Relaxed surfaces of CaB2Rh3 (P6/mmm)

Miller indices refer to the conventional cell with roughly a = 5.6 Å, c = 2.9 Å. A slab's termination, or an adsorbate's site, needn't be the most stable one. Unless it was free, the lattice is the bulk crystal's, which may come from another functional.

A (10-10) slab (8 B, 4 Ca and 12 Rh atoms), relaxed in r2SCAN:
24
Lattice="5.5603 0 0 0 5.8271 0 0 0 24.6507" pbc="T T F"
Rh 2.78 4.36 7.664
Ca 0 5.737 7.846
B 2.78 5.818 9.022
B 2.78 2.956 9.123
Rh 1.431 1.474 9.88
Rh 4.13 1.474 9.88
Rh 1.384 4.36 9.996
Rh 4.176 4.36 9.996
B 0 0.019 10.72
B 0 2.914 10.691
Ca 2.78 0.018 12.274
Rh 0 1.473 12.276
Ca 2.78 2.932 12.377
Rh 0 4.386 12.375
B 0 2.932 13.931
B 0 0 13.96
Rh 1.384 1.446 14.655
Rh 4.176 1.446 14.655
Rh 1.431 4.388 14.771
Rh 4.13 4.388 14.771
B 2.78 0.042 15.527
B 2.78 2.905 15.629
Ca 0 2.823 16.805
Rh 2.78 1.447 16.987

A (10-10) slab with CO added as an adsorbate (8 B, 1 C, 4 Ca, 1 O and 12 Rh atoms), relaxed in r2SCAN with the first 14 atoms held:
26
Lattice="5.5603 0 0 0 5.8271 0 0 0 24.6507" pbc="T T F"
Rh 2.78 4.36 6.414
Ca 0 5.737 6.596
B 2.78 5.818 7.772
B 2.78 2.956 7.873
Rh 1.431 1.474 8.63
Rh 4.13 1.474 8.63
Rh 1.384 4.36 8.746
Rh 4.176 4.36 8.746
B 0 2.914 9.441
B 0 0.019 9.47
Ca 2.78 0.018 11.024
Rh 0 1.473 11.026
Ca 2.78 2.932 11.127
Rh 0 4.386 11.125
B 0 0.006 12.703
B 5.559 2.927 12.692
Rh 1.383 1.435 13.432
Rh 4.176 1.434 13.432
Rh 1.419 4.384 13.525
Rh 4.142 4.385 13.525
B 2.779 0.028 14.173
B 2.78 2.952 14.378
Ca 0 2.784 15.683
Rh 2.78 1.556 15.803
C 2.766 2.512 17.401
O 2.756 3.131 18.384

A (10-10) slab with CO added as an adsorbate (8 B, 1 C, 4 Ca, 1 O and 12 Rh atoms), relaxed in r2SCAN with the first 14 atoms held:
26
Lattice="5.5603 0 0 0 5.8271 0 0 0 24.6507" pbc="T T F"
Rh 2.78 4.36 6.414
Ca 0 5.737 6.596
B 2.78 5.818 7.772
B 2.78 2.956 7.873
Rh 1.431 1.474 8.63
Rh 4.13 1.474 8.63
Rh 1.384 4.36 8.746
Rh 4.176 4.36 8.746
B 0 2.914 9.441
B 0 0.019 9.47
Ca 2.78 0.018 11.024
Rh 0 1.473 11.026
Ca 2.78 2.932 11.127
Rh 0 4.386 11.125
B 5.557 0.005 12.702
B 5.555 2.927 12.689
Rh 1.374 1.442 13.437
Rh 4.172 1.439 13.432
Rh 1.417 4.383 13.525
Rh 4.141 4.383 13.525
B 2.773 0.024 14.158
B 2.776 2.936 14.364
Ca 5.514 2.876 15.723
Rh 2.811 1.522 15.795
C 2.185 2.498 17.223
O 1.478 3.186 17.868
